Relaxed structures from a DFT study of interstitial H in amorphous In-Ga-Zn oxide (In:Ga:Zn = 1:3:6)

They can include metastable forms and reference structures, such as a clean host or a free molecule. Learned potentials proposed many of the starting structures, and made any amorphous part.

A periodic cell (Ga21HIn7O84Zn42, charge +1), relaxed in r2SCAN:
155
Lattice="12.3624 0 0 0 12.3624 0 0 0 12.3624" pbc="T T T"
Zn 10.542 8.318 0.057
Zn 11.271 3.052 0.299
Ga 6.704 3.933 0.437
In 2.797 8.058 0.477
Zn 10.601 12.151 0.747
O 7.758 5.353 0.84
O 8.737 8.343 0.751
O 4.999 11.535 0.757
O 7.273 2.218 0.873
Ga 1.156 0.892 0.952
Zn 5.633 1.08 1.021
Zn 8.463 10.296 1.114
O 0.031 11.799 1.137
O 2.441 3.595 1.181
Zn 3.484 5.228 1.182
Zn 9.812 5.355 1.257
Ga 6.013 8.444 1.304
O 11.94 5.455 1.401
H 5.992 10.748 1.439
O 2.148 10.008 1.456
O 9.895 3.43 1.56
O 5.224 4.373 1.611
O 2.808 0.692 1.675
O 11.693 8.732 1.675
O 0.138 2.215 1.772
Ga 0.31 7.106 1.805
O 6.679 10.101 1.833
Ga 3.449 11.315 1.762
O 4.288 8.464 1.865
O 9.182 0.269 1.974
Ga 8.765 2.111 2.009
O 2.235 6.515 2.03
Ga 0.385 10.221 1.974
Zn 0.842 4.216 2.18
Zn 3.615 2.436 2.313
O 6.714 7.28 2.585
Zn 8.666 7.845 2.647
Ga 6.172 5.538 2.678
O 5.341 1.423 2.967
O 9.701 6.263 3.082
O 8.822 9.743 3.268
O 4.126 11.062 3.447
O 7.274 4.318 3.497
Ga 12.335 2.074 3.645
O 0.336 7.181 3.719
Zn 4.12 9.145 3.704
O 12.313 10.429 3.796
O 8.418 1.965 3.864
O 0.331 3.837 4.039
Zn 2.27 6.647 3.95
In 9.017 12.288 4.004
Zn 6.557 2.574 4.05
O 1.238 0.836 4.231
O 3.467 3.032 4.171
Ga 8.61 5.285 4.245
Zn 10.479 9.596 4.249
Ga 5.109 0.018 4.252
O 5.039 5.77 4.287
O 10.914 1.304 4.487
Zn 7.251 9.881 4.464
Zn 11.139 6.388 4.559
Zn 0.674 8.872 4.64
O 6.896 11.863 4.646
O 2.65 8.423 4.786
O 5.627 8.853 4.927
Ga 2.663 1.59 5.127
O 7.795 6.685 5.11
Zn 12.063 12.047 5.072
Ga 3.971 4.48 5.151
Ga 6.021 7.063 5.229
Zn 9.662 2.591 5.343
O 9.854 4.531 5.309
O 10.138 11.211 5.332
O 2.509 5.519 5.443
O 10.515 8.11 5.464
O 4.074 0.576 5.693
O 6.545 2.245 5.95
In 0.873 4.367 6.022
O 1.786 2.536 6.44
O 11.931 5.931 6.411
Zn 8.716 7.807 6.383
O 7.787 9.487 6.435
Zn 7.099 0.452 6.47
Ga 2.544 8.582 6.634
O 0.715 9.104 6.645
O 4.437 4.218 6.973
Zn 9.315 10.585 7.033
O 0.004 12.118 7.027
Zn 10.212 5.122 7.117
O 5.83 7.124 7.076
In 5.754 9.442 7.202
O 3.648 9.873 7.246
O 9.669 2.505 7.265
Ga 6.021 3.248 7.368
In 11.425 7.831 7.439
O 5.933 11.584 7.538
O 8.641 12.331 7.574
Zn 1.078 1.208 7.747
Zn 4.232 6.133 7.678
O 9.574 6.87 7.831
O 2.695 7.224 7.841
Zn 4.412 0.392 7.913
Ga 0.181 10.517 7.874
Zn 10.443 0.83 7.964
O 7.374 4.361 7.981
O 10.816 9.824 8.139
O 1.177 4.379 8.236
Zn 2.849 3.272 8.307
O 2.809 1.332 8.572
Zn 1.276 6.219 8.574
O 5.541 2.046 8.661
Ga 8.809 3.357 8.659
Zn 6.886 6.129 8.665
O 12.007 1.858 8.876
Zn 7.324 11.574 8.898
O 10.219 4.54 9.043
Zn 11.998 3.721 9.34
O 12.205 7.156 9.337
O 5.451 9.087 9.295
In 3.348 9.959 9.344
O 1.23 10.156 9.298
O 5.03 5.981 9.44
O 8.378 10.054 9.513
O 10.538 12.132 9.716
Zn 9.816 6.386 9.812
O 4.021 11.787 9.891
Ga 10.115 10.335 10.05
O 8.188 2.414 10.093
O 7.919 6.944 10.059
Zn 7.176 8.795 10.222
O 3.148 3.652 10.272
Ga 6.257 2.079 10.366
Zn 12.063 0.884 10.533
Zn 3.187 1.143 10.51
Zn 0.631 8.633 10.503
O 6.952 0.184 10.559
Zn 4.719 7.606 10.583
Ga 4.481 4.801 10.742
O 3.01 8.606 10.861
In 8.968 0.655 10.955
O 11.251 9.343 11.01
O 6.066 3.892 11.086
O 0.024 3.981 11.294
Zn 5.298 11.792 11.26
O 1.408 1.288 11.502
O 4.875 1.511 11.585
Zn 1.838 3.334 11.651
Zn 12.147 5.864 11.693
O 10.249 6.386 11.765
O 10.704 1.379 11.897
O 3.917 6.126 11.923
O 6.193 8.111 11.879
Zn 7.892 6.858 12.011
O 9.323 11.163 11.999
O 0.845 7.433 12.221

A periodic cell (Ga21HIn7O84Zn42, charge +1), relaxed in HSE06:
155
Lattice="12.3624 0 0 0 12.3624 0 0 0 12.3624" pbc="T T T"
Zn 10.554 8.32 0.052
Zn 11.27 3.033 0.298
Ga 6.71 3.949 0.448
In 2.791 8.074 0.472
O 7.799 5.341 0.804
O 8.753 8.332 0.751
O 5.004 11.542 0.753
Zn 10.591 12.163 0.764
O 7.27 2.239 0.901
Ga 1.153 0.885 0.955
Zn 5.648 1.079 1.023
Zn 8.451 10.27 1.116
O 0.027 11.798 1.133
O 2.435 3.605 1.193
Zn 3.473 5.237 1.176
Zn 9.817 5.353 1.257
Ga 6 8.428 1.295
O 11.95 5.468 1.404
O 2.154 10.023 1.449
H 5.987 10.734 1.422
O 9.908 3.43 1.564
O 5.228 4.406 1.607
O 2.802 0.689 1.673
O 11.725 8.735 1.655
O 0.141 2.206 1.78
Ga 0.325 7.112 1.802
O 6.663 10.085 1.814
Ga 3.46 11.321 1.756
O 4.28 8.463 1.856
O 9.199 0.302 2.007
Ga 8.766 2.132 2.025
O 2.232 6.54 2.023
Ga 0.396 10.228 1.968
Zn 0.826 4.209 2.187
Zn 3.588 2.428 2.331
O 6.699 7.259 2.563
Zn 8.645 7.826 2.639
Ga 6.139 5.538 2.718
O 5.334 1.425 2.967
O 9.698 6.258 3.087
O 8.806 9.718 3.267
O 4.133 11.066 3.437
O 7.263 4.326 3.501
Ga 12.339 2.068 3.651
O 0.334 7.194 3.713
Zn 4.125 9.153 3.702
O 12.312 10.424 3.786
O 8.424 1.986 3.879
O 0.327 3.826 4.046
Zn 2.259 6.661 3.95
In 9.016 12.324 4.017
Zn 6.556 2.572 4.057
Ga 5.106 0.022 4.244
O 1.245 0.842 4.23
O 3.48 3.026 4.189
Ga 8.604 5.286 4.241
Zn 10.471 9.609 4.229
O 5.034 5.773 4.317
O 10.921 1.314 4.505
Zn 7.253 9.892 4.475
Zn 11.139 6.398 4.553
Zn 0.685 8.88 4.64
O 6.899 11.877 4.636
O 2.656 8.426 4.789
O 5.627 8.853 4.932
Ga 2.664 1.589 5.136
O 7.786 6.692 5.093
Zn 12.071 12.048 5.069
Ga 3.961 4.479 5.168
Ga 6.021 7.071 5.244
O 9.835 4.542 5.316
O 10.127 11.222 5.307
Zn 9.677 2.607 5.36
O 2.492 5.501 5.418
O 10.523 8.124 5.455
O 4.069 0.565 5.683
O 6.527 2.247 5.957
In 0.871 4.363 6.017
O 1.778 2.538 6.435
O 11.931 5.922 6.404
Zn 8.72 7.808 6.359
O 7.782 9.484 6.44
Zn 7.076 0.449 6.469
Ga 2.55 8.567 6.635
O 0.724 9.082 6.644
O 4.437 4.223 6.978
Zn 9.315 10.594 7.008
O 0.057 12.086 7.012
Zn 10.21 5.13 7.12
O 5.841 7.131 7.083
In 5.756 9.442 7.21
O 9.656 2.515 7.284
O 3.653 9.842 7.265
Ga 6.014 3.245 7.376
In 11.419 7.832 7.414
O 5.926 11.575 7.538
O 8.635 12.33 7.556
Zn 1.072 1.208 7.74
Zn 4.254 6.137 7.696
O 9.58 6.882 7.814
O 2.694 7.193 7.815
Zn 4.41 0.389 7.929
Ga 0.206 10.496 7.862
Zn 10.414 0.847 7.99
O 7.366 4.348 7.997
O 10.827 9.832 8.119
O 1.157 4.371 8.227
Zn 2.83 3.271 8.323
Zn 1.26 6.214 8.545
O 2.803 1.335 8.575
O 5.546 2.045 8.668
Ga 8.802 3.359 8.679
Zn 6.892 6.116 8.68
O 12.002 1.843 8.878
Zn 7.328 11.58 8.889
O 10.211 4.541 9.044
Zn 11.988 3.711 9.343
O 12.194 7.166 9.296
O 5.465 9.09 9.289
O 1.242 10.124 9.289
In 3.357 9.948 9.352
O 5.042 5.976 9.454
O 8.381 10.065 9.515
O 10.513 12.134 9.721
Zn 9.835 6.395 9.803
O 4.01 11.776 9.89
Ga 10.123 10.33 9.996
O 8.193 2.4 10.105
O 7.938 6.947 10.05
Zn 7.187 8.786 10.205
O 3.145 3.66 10.28
Ga 6.261 2.078 10.371
Zn 12.054 0.883 10.54
Zn 3.185 1.135 10.508
Zn 0.594 8.626 10.489
O 6.955 0.184 10.553
Zn 4.74 7.602 10.599
Ga 4.483 4.797 10.75
O 3.068 8.626 10.883
In 8.96 0.636 10.971
O 11.229 9.357 10.996
O 6.058 3.882 11.105
O 0.024 3.974 11.297
Zn 5.294 11.803 11.254
O 1.407 1.285 11.51
O 4.881 1.504 11.581
Zn 1.838 3.329 11.66
Zn 12.154 5.853 11.715
O 10.272 6.397 11.754
O 10.694 1.371 11.893
O 3.911 6.12 11.918
O 6.215 8.099 11.879
Zn 7.909 6.859 12.004
O 9.302 11.184 12.036
O 0.859 7.438 12.197

A periodic cell (Ga21In7O84Zn42), relaxed in r2SCAN:
154
Lattice="12.3624 0 0 0 12.3624 0 0 0 12.3624" pbc="T T T"
Zn 10.469 8.34 0.112
O 4.197 10.751 0.105
Zn 11.268 3.097 0.216
Ga 6.612 3.876 0.437
In 2.887 8.151 0.499
Ga 5.589 9.628 0.728
Zn 10.713 12.2 0.713
O 7.402 2.254 0.828
O 8.649 8.456 0.807
Ga 1.202 0.932 0.947
O 7.365 5.48 0.953
Zn 6.173 0.707 1.105
Zn 8.455 10.429 1.094
O 6.655 11.119 1.095
O 2.417 3.618 1.158
Zn 3.465 5.258 1.195
O 0.128 11.783 1.156
O 9.895 3.588 1.429
Zn 9.92 5.514 1.38
O 12.012 5.505 1.472
O 2.883 0.721 1.598
O 5.131 4.188 1.609
Ga 3.32 11.299 1.643
O 11.63 8.717 1.716
O 2.095 9.869 1.722
O 0.108 2.201 1.755
Ga 0.388 7.159 1.847
O 4.546 8.528 1.769
O 9.329 0.398 1.938
Ga 8.87 2.228 1.99
O 2.336 6.631 2.038
Ga 0.321 10.195 2.05
Zn 3.862 2.489 2.169
Zn 0.841 4.18 2.196
Ga 6.162 5.522 2.579
Zn 8.472 7.941 2.664
O 5.499 1.39 2.867
O 6.742 7.199 3.109
O 9.554 6.349 3.185
O 8.775 9.893 3.194
O 4.296 11.11 3.179
Ga 0.001 2.024 3.638
O 7.215 4.343 3.552
Zn 4.152 9.211 3.578
O 8.5 2.041 3.823
O 0.36 7.19 3.767
O 12.257 10.376 3.867
Zn 6.61 2.577 4.05
O 0.291 3.793 4.042
Zn 2.366 6.663 3.962
In 9.095 12.353 3.958
Ga 5.187 0.019 4.147
O 3.523 2.993 4.085
O 4.841 5.766 4.066
O 1.261 0.775 4.173
Zn 10.418 9.545 4.279
Ga 8.401 5.439 4.407
O 10.943 1.296 4.524
Zn 11.092 6.429 4.565
Zn 7.386 9.993 4.571
O 6.989 11.958 4.62
O 2.73 8.463 4.731
Zn 0.775 8.879 4.715
O 5.699 9.14 4.781
Ga 5.896 7.218 4.872
Ga 2.706 1.568 5.025
Ga 3.965 4.474 5.076
Zn 12.065 12.005 5.078
Zn 9.698 2.683 5.31
O 10.1 11.196 5.326
O 9.726 4.622 5.37
O 2.481 5.478 5.439
O 10.375 8.076 5.521
O 4.114 0.532 5.568
O 7.472 6.491 5.613
O 6.633 2.241 5.957
In 0.851 4.349 6.014
O 1.808 2.504 6.352
O 11.887 5.897 6.423
Zn 7.181 0.448 6.464
O 4.867 7.47 6.455
O 7.778 9.463 6.496
Zn 8.607 7.726 6.559
Ga 2.86 8.358 6.605
O 0.815 8.951 6.692
O 4.476 4.176 6.916
In 5.632 9.499 7.032
O 0.064 12.047 7.011
Zn 9.353 10.533 7.053
O 9.762 2.433 7.225
Zn 10.15 5.175 7.176
O 3.528 9.94 7.256
Ga 6.041 3.204 7.366
In 11.461 7.792 7.463
O 5.966 11.588 7.474
Zn 4.343 6.088 7.648
O 8.685 12.292 7.602
Zn 1.117 1.184 7.677
Ga 0.311 10.421 7.828
Zn 4.436 0.353 7.9
Zn 10.531 0.741 7.911
O 9.611 6.912 8.004
O 2.729 7.144 7.975
O 7.417 4.229 8.099
O 10.901 9.799 8.115
Zn 2.875 3.252 8.225
O 1.204 4.335 8.216
O 2.838 1.334 8.514
Ga 8.909 3.22 8.636
Zn 1.288 6.178 8.613
O 5.553 2.024 8.688
O 12.062 1.836 8.838
Zn 7.336 11.466 8.855
O 10.215 4.499 9.077
O 5.459 8.972 9.111
Zn 12.018 3.702 9.32
O 5.071 5.898 9.423
O 12.212 7.067 9.419
In 3.347 9.974 9.361
O 1.226 10.188 9.37
Zn 6.977 5.427 9.511
O 8.456 9.984 9.47
O 10.625 12.08 9.682
O 4.097 11.827 9.784
Zn 9.83 6.378 9.955
Zn 7.192 8.694 10.009
Ga 10.2 10.279 10.006
O 8.249 2.341 10.102
O 3.191 3.51 10.285
O 7.894 6.835 10.336
Ga 6.335 1.976 10.367
O 7.005 0.091 10.511
Zn 12.138 0.845 10.485
Zn 3.252 1.158 10.47
Zn 4.711 7.602 10.493
Zn 0.674 8.593 10.521
Ga 4.432 4.746 10.743
O 2.986 8.522 10.805
In 9.043 0.571 10.909
O 6.129 3.91 11.003
O 11.238 9.211 10.99
O 0.05 4.042 11.267
Zn 5.309 11.804 11.274
O 1.458 1.286 11.481
O 5.064 1.415 11.719
Zn 1.823 3.332 11.653
Zn 12.197 5.93 11.723
O 10.775 1.399 11.827
O 6.129 8.461 11.755
O 4.014 6.093 11.916
O 10.288 6.387 11.903
O 9.484 11.154 11.977
Zn 7.536 7.101 12.27
O 0.914 7.476 12.289

A periodic cell (Ga21In7O84Zn42), relaxed in HSE06:
154
Lattice="12.3624 0 0 0 12.3624 0 0 0 12.3624" pbc="T T T"
Zn 10.472 8.346 0.107
O 4.197 10.764 0.1
Zn 11.258 3.08 0.211
Ga 6.603 3.879 0.446
In 2.873 8.176 0.499
Ga 5.577 9.633 0.713
Zn 10.699 12.22 0.734
O 8.653 8.444 0.808
O 7.4 2.272 0.857
Ga 1.199 0.927 0.955
O 7.349 5.481 0.954
Zn 6.178 0.714 1.11
Zn 8.437 10.411 1.095
O 6.644 11.116 1.082
O 2.413 3.629 1.164
Zn 3.459 5.27 1.189
O 0.117 11.791 1.166
O 9.899 3.592 1.429
Zn 9.935 5.514 1.388
O 12.023 5.518 1.479
O 2.877 0.719 1.601
O 5.126 4.2 1.615
Ga 3.326 11.304 1.638
O 11.651 8.723 1.7
O 2.09 9.886 1.706
O 0.111 2.2 1.76
Ga 0.398 7.17 1.844
O 4.528 8.549 1.754
O 9.336 0.431 1.97
Ga 8.865 2.251 2.01
O 2.336 6.653 2.031
Ga 0.323 10.205 2.047
Zn 3.857 2.499 2.181
Zn 0.833 4.177 2.202
Ga 6.165 5.516 2.587
Zn 8.455 7.93 2.662
O 5.5 1.394 2.873
O 6.724 7.197 3.105
O 9.553 6.348 3.19
O 8.763 9.868 3.199
O 4.3 11.117 3.17
Ga 0.003 2.026 3.642
O 7.222 4.345 3.554
Zn 4.167 9.222 3.577
O 8.509 2.058 3.844
O 0.363 7.205 3.761
O 12.261 10.372 3.861
In 9.092 0.02 3.967
O 0.294 3.788 4.048
Zn 2.36 6.677 3.96
Ga 5.184 0.024 4.139
Zn 6.615 2.579 4.062
O 3.532 2.99 4.1
O 4.856 5.755 4.085
O 1.263 0.784 4.174
Zn 10.415 9.556 4.262
Ga 8.408 5.435 4.407
O 10.95 1.308 4.534
Zn 11.099 6.443 4.566
Zn 7.381 10.005 4.577
O 6.991 11.969 4.61
O 2.742 8.464 4.736
Zn 0.79 8.888 4.715
O 5.702 9.134 4.787
Ga 5.904 7.214 4.874
Ga 2.706 1.571 5.028
Ga 3.967 4.474 5.083
Zn 12.072 12.009 5.072
Zn 9.714 2.694 5.329
O 10.095 11.21 5.298
O 9.727 4.629 5.379
O 2.476 5.466 5.416
O 10.388 8.09 5.519
O 4.106 0.524 5.554
O 7.485 6.498 5.599
O 6.611 2.237 5.968
In 0.858 4.352 6.006
O 1.799 2.506 6.345
O 11.897 5.894 6.421
Zn 7.159 0.441 6.463
O 4.886 7.472 6.459
Zn 8.615 7.728 6.548
O 7.776 9.46 6.499
Ga 2.872 8.352 6.603
O 0.82 8.944 6.69
O 4.478 4.178 6.92
In 5.635 9.49 7.037
Zn 9.356 10.538 7.021
O 0.092 12.028 6.999
O 9.75 2.435 7.245
Zn 10.159 5.185 7.182
O 3.536 9.921 7.271
Ga 6.034 3.201 7.376
In 11.462 7.797 7.447
O 5.96 11.573 7.473
O 8.684 12.285 7.581
Zn 1.107 1.188 7.667
Zn 4.361 6.094 7.652
Ga 0.329 10.41 7.817
Zn 4.435 0.344 7.909
Zn 10.514 0.747 7.928
O 2.732 7.124 7.948
O 9.623 6.922 7.996
O 7.409 4.214 8.117
O 10.909 9.806 8.095
Zn 2.863 3.248 8.233
O 1.192 4.328 8.207
O 2.831 1.332 8.506
Zn 1.283 6.174 8.585
O 5.556 2.019 8.696
Ga 8.902 3.219 8.653
O 12.059 1.824 8.844
Zn 7.348 11.46 8.841
O 10.209 4.496 9.078
O 5.465 8.964 9.106
Zn 12.014 3.694 9.323
O 5.069 5.888 9.43
O 12.219 7.088 9.377
In 3.35 9.96 9.364
O 1.235 10.174 9.361
Zn 6.967 5.413 9.53
O 8.456 9.98 9.475
O 10.604 12.073 9.685
O 4.077 11.816 9.781
Zn 9.831 6.38 9.952
Zn 7.194 8.684 10.005
Ga 10.207 10.265 9.955
O 8.255 2.321 10.111
O 3.188 3.503 10.29
O 7.897 6.826 10.335
Ga 6.345 1.964 10.368
O 7.013 0.081 10.495
Zn 12.125 0.842 10.492
Zn 3.231 1.143 10.457
Zn 4.717 7.592 10.51
Zn 0.65 8.591 10.51
Ga 4.432 4.732 10.742
O 3.011 8.533 10.818
In 9.036 0.543 10.918
O 6.125 3.9 11.013
O 11.219 9.216 10.974
O 0.05 4.037 11.271
Zn 5.308 11.806 11.257
O 1.454 1.28 11.491
O 5.092 1.403 11.723
Zn 1.822 3.324 11.662
O 10.764 1.391 11.82
Zn 12.199 5.919 11.752
O 6.133 8.462 11.756
O 4.008 6.075 11.904
O 10.299 6.389 11.903
O 9.474 11.17 12.015
Zn 7.54 7.098 12.268
O 0.92 7.479 12.277

A periodic cell (Ga21HIn7O84Zn42, charge +1), relaxed in r2SCAN:
155
Lattice="12.3624 0 0 0 12.3624 0 0 0 12.3624" pbc="T T T"
Zn 10.461 8.313 0.086
O 4.163 10.703 0.138
Zn 11.299 3.094 0.261
Ga 6.637 3.839 0.459
In 2.905 8.099 0.53
O 8.624 8.433 0.738
Ga 5.583 9.649 0.748
Zn 10.718 12.187 0.73
O 7.425 2.216 0.862
O 7.43 5.432 0.943
Ga 1.204 0.895 0.951
Zn 6.149 0.713 1.114
Zn 8.435 10.401 1.05
O 6.652 11.126 1.082
O 0.141 11.729 1.112
O 2.434 3.573 1.177
Zn 3.467 5.208 1.192
Zn 9.898 5.459 1.26
O 12.024 5.452 1.418
O 9.925 3.542 1.505
O 2.868 0.66 1.644
O 5.151 4.176 1.673
O 11.611 8.676 1.704
Ga 3.304 11.245 1.697
O 0.12 2.16 1.774
Ga 0.367 7.112 1.813
O 2.101 9.794 1.777
O 4.612 8.526 1.876
O 9.33 0.335 1.975
Ga 8.888 2.174 2.024
Ga 0.308 10.153 2.029
O 2.375 6.611 2.064
Zn 3.838 2.432 2.186
Zn 0.843 4.149 2.197
H 5.794 7.752 2.398
Ga 6.191 5.429 2.614
Zn 8.501 7.895 2.602
O 6.572 7.249 2.829
O 5.489 1.362 2.892
O 9.614 6.345 3.031
O 8.652 9.79 3.233
O 4.324 11.041 3.218
O 7.315 4.292 3.511
Ga 0.004 2 3.657
O 0.352 7.139 3.737
Zn 4.095 9.19 3.718
O 12.195 10.37 3.831
O 8.489 1.991 3.865
O 0.326 3.771 4.047
Zn 2.306 6.66 3.991
In 9.036 12.3 3.988
Zn 6.609 2.549 4.066
O 3.535 2.942 4.104
Ga 5.159 0.004 4.173
O 1.248 0.734 4.193
Ga 8.617 5.317 4.24
O 5.047 5.68 4.284
Zn 10.344 9.536 4.255
O 10.938 1.275 4.536
Zn 11.138 6.377 4.592
Zn 7.263 9.898 4.63
O 6.936 11.871 4.648
Zn 0.619 8.836 4.683
O 2.643 8.46 4.801
O 5.602 8.856 4.966
Ga 2.684 1.528 5.05
Ga 3.977 4.39 5.122
Zn 12.033 11.98 5.089
O 7.803 6.656 5.18
Ga 6.019 7.03 5.171
Zn 9.729 2.637 5.333
O 9.924 4.605 5.277
O 10.068 11.16 5.333
O 2.52 5.444 5.411
O 10.498 8.072 5.5
O 4.081 0.48 5.595
O 6.545 2.23 5.965
In 0.877 4.33 6.021
O 1.799 2.484 6.361
Zn 7.115 0.442 6.472
O 11.959 5.916 6.488
Zn 8.704 7.766 6.464
O 7.787 9.456 6.517
Ga 2.536 8.611 6.661
O 0.699 9.084 6.683
O 4.425 4.152 6.971
O 5.822 7.088 7.047
O 12.356 12.101 7.03
Zn 9.321 10.58 7.094
Zn 10.225 5.116 7.159
In 5.697 9.411 7.199
O 9.706 2.566 7.255
O 3.604 9.91 7.306
Ga 6.022 3.214 7.402
In 11.42 7.806 7.534
O 5.961 11.554 7.512
Zn 4.233 6.085 7.619
O 8.669 12.357 7.584
Zn 1.095 1.204 7.703
O 2.71 7.187 7.775
Zn 4.427 0.342 7.924
Zn 10.471 0.85 7.947
O 9.559 6.852 7.934
Ga 0.186 10.513 7.908
O 7.363 4.348 8.011
O 1.228 4.335 8.229
O 10.831 9.801 8.164
Zn 2.892 3.245 8.29
O 2.82 1.324 8.54
Zn 1.307 6.189 8.532
O 5.56 2.007 8.706
Ga 8.81 3.35 8.672
Zn 6.847 6.121 8.678
O 12.03 1.872 8.847
Zn 7.335 11.568 8.888
O 10.203 4.537 9.103
Zn 12.011 3.732 9.335
O 5.415 9.051 9.265
O 1.228 10.192 9.348
O 4.981 5.935 9.422
O 12.294 7.111 9.399
In 3.347 10.005 9.434
O 8.425 10.06 9.5
O 10.608 12.119 9.693
O 4.099 11.849 9.823
Zn 9.656 6.319 9.937
O 8.213 2.378 10.092
Ga 10.154 10.336 10.107
O 7.779 6.912 10.19
Zn 7.174 8.832 10.157
O 3.216 3.526 10.315
Ga 6.293 1.995 10.413
Zn 12.12 0.882 10.499
Zn 3.241 1.166 10.505
Zn 4.693 7.586 10.534
Zn 0.687 8.611 10.547
O 7 0.131 10.568
Ga 4.504 4.753 10.747
O 2.947 8.514 10.835
In 9.034 0.642 10.934
O 11.247 9.234 11.003
O 6.069 3.811 11.093
O 0.053 4.031 11.273
Zn 5.298 11.796 11.317
O 1.447 1.288 11.496
Zn 1.835 3.339 11.655
Zn 12.184 5.931 11.661
O 5.024 1.37 11.785
O 10.255 6.368 11.838
O 6.103 8.428 11.831
O 10.767 1.405 11.87
O 4.053 6.093 11.964
O 9.477 11.17 11.963
Zn 7.521 7.014 12.179
O 0.916 7.443 12.301

A periodic cell (Ga21HIn7O84Zn42, charge +1), relaxed in HSE06:
155
Lattice="12.3624 0 0 0 12.3624 0 0 0 12.3624" pbc="T T T"
Zn 10.473 8.308 0.088
O 4.163 10.713 0.138
Zn 11.294 3.074 0.257
Ga 6.628 3.844 0.468
In 2.889 8.118 0.531
O 8.635 8.425 0.741
Ga 5.569 9.648 0.738
Zn 10.703 12.198 0.739
O 7.418 2.231 0.884
O 7.42 5.431 0.947
Ga 1.2 0.888 0.957
Zn 8.419 10.384 1.028
Zn 6.156 0.715 1.115
O 6.644 11.119 1.064
O 0.129 11.735 1.118
O 2.43 3.584 1.184
Zn 3.461 5.219 1.189
Zn 9.909 5.457 1.273
O 12.035 5.463 1.431
O 9.924 3.541 1.495
O 2.861 0.657 1.647
O 5.147 4.19 1.68
O 11.633 8.68 1.695
Ga 3.308 11.247 1.693
O 0.123 2.156 1.779
Ga 0.379 7.122 1.815
O 2.096 9.81 1.763
O 4.598 8.534 1.864
O 9.33 0.355 1.993
Ga 8.884 2.188 2.033
Ga 0.309 10.163 2.029
O 2.371 6.632 2.057
Zn 3.83 2.438 2.198
Zn 0.837 4.143 2.206
H 5.779 7.747 2.385
Ga 6.192 5.429 2.62
Zn 8.483 7.89 2.605
O 6.55 7.248 2.813
O 5.49 1.361 2.893
O 9.611 6.344 3.037
O 8.645 9.771 3.242
O 4.327 11.045 3.209
O 7.312 4.301 3.521
Ga 0.007 1.996 3.66
O 0.353 7.154 3.735
Zn 4.109 9.199 3.721
O 12.194 10.371 3.828
O 8.496 2.005 3.872
Zn 2.3 6.677 3.991
In 9.033 12.324 3.991
Zn 6.613 2.549 4.073
O 3.549 2.939 4.119
O 0.322 3.761 4.055
Ga 5.158 0.006 4.165
O 1.252 0.743 4.198
Ga 8.615 5.324 4.243
O 5.054 5.682 4.302
Zn 10.339 9.551 4.252
O 10.942 1.282 4.538
Zn 11.14 6.39 4.593
Zn 7.266 9.908 4.642
O 6.939 11.882 4.639
Zn 0.633 8.85 4.682
O 2.65 8.469 4.801
O 5.605 8.854 4.977
Ga 2.687 1.531 5.053
Ga 3.98 4.394 5.127
Zn 12.034 11.987 5.089
O 7.801 6.676 5.157
Ga 6.018 7.033 5.182
Zn 9.741 2.649 5.343
O 9.91 4.615 5.285
O 10.056 11.178 5.316
O 2.51 5.426 5.378
O 10.502 8.084 5.501
O 4.078 0.472 5.579
O 6.538 2.229 5.972
In 0.883 4.329 6.012
O 1.796 2.486 6.356
Zn 7.099 0.435 6.472
O 11.966 5.91 6.481
Zn 8.702 7.768 6.454
O 7.784 9.457 6.526
Ga 2.54 8.602 6.658
O 0.708 9.076 6.682
O 4.428 4.155 6.971
O 0.018 12.082 7.027
O 5.841 7.091 7.053
Zn 9.324 10.587 7.081
Zn 10.232 5.128 7.162
In 5.701 9.407 7.207
O 9.705 2.566 7.266
O 3.612 9.882 7.322
Ga 6.017 3.209 7.406
In 11.411 7.816 7.516
O 5.955 11.543 7.514
Zn 4.259 6.09 7.631
O 8.664 12.356 7.576
Zn 1.09 1.208 7.696
O 2.713 7.159 7.737
Zn 4.427 0.336 7.942
O 9.564 6.86 7.924
Ga 0.197 10.5 7.904
Zn 10.462 0.853 7.956
O 7.361 4.332 8.02
O 1.214 4.33 8.217
O 10.838 9.808 8.151
Zn 2.88 3.244 8.298
O 2.816 1.323 8.54
Zn 1.292 6.188 8.492
O 5.564 2.007 8.711
Ga 8.81 3.345 8.679
Zn 6.854 6.102 8.696
O 12.031 1.863 8.853
Zn 7.342 11.565 8.88
O 10.199 4.535 9.1
Zn 12.009 3.726 9.336
O 12.292 7.132 9.349
O 5.421 9.046 9.262
O 1.238 10.175 9.341
O 4.991 5.93 9.432
In 3.35 9.989 9.437
O 8.424 10.061 9.508
O 10.593 12.118 9.694
O 4.082 11.832 9.821
Zn 9.67 6.319 9.938
O 8.219 2.369 10.095
Zn 7.178 8.818 10.148
Ga 10.149 10.337 10.096
O 7.792 6.906 10.195
O 3.213 3.531 10.316
Ga 6.3 1.99 10.414
Zn 12.115 0.881 10.504
Zn 3.233 1.153 10.499
Zn 0.663 8.603 10.532
O 7.009 0.132 10.56
Zn 4.702 7.58 10.553
Ga 4.506 4.745 10.748
In 9.032 0.632 10.929
O 2.972 8.52 10.851
O 11.229 9.234 10.992
O 6.063 3.8 11.105
O 0.056 4.021 11.278
Zn 5.298 11.796 11.3
O 1.447 1.282 11.506
Zn 1.839 3.329 11.663
Zn 12.189 5.908 11.705
O 5.036 1.358 11.777
O 10.267 6.364 11.843
O 6.113 8.431 11.833
O 10.756 1.397 11.863
O 4.051 6.079 11.957
O 9.473 11.181 11.968
Zn 7.527 7.013 12.183
O 0.919 7.444 12.291
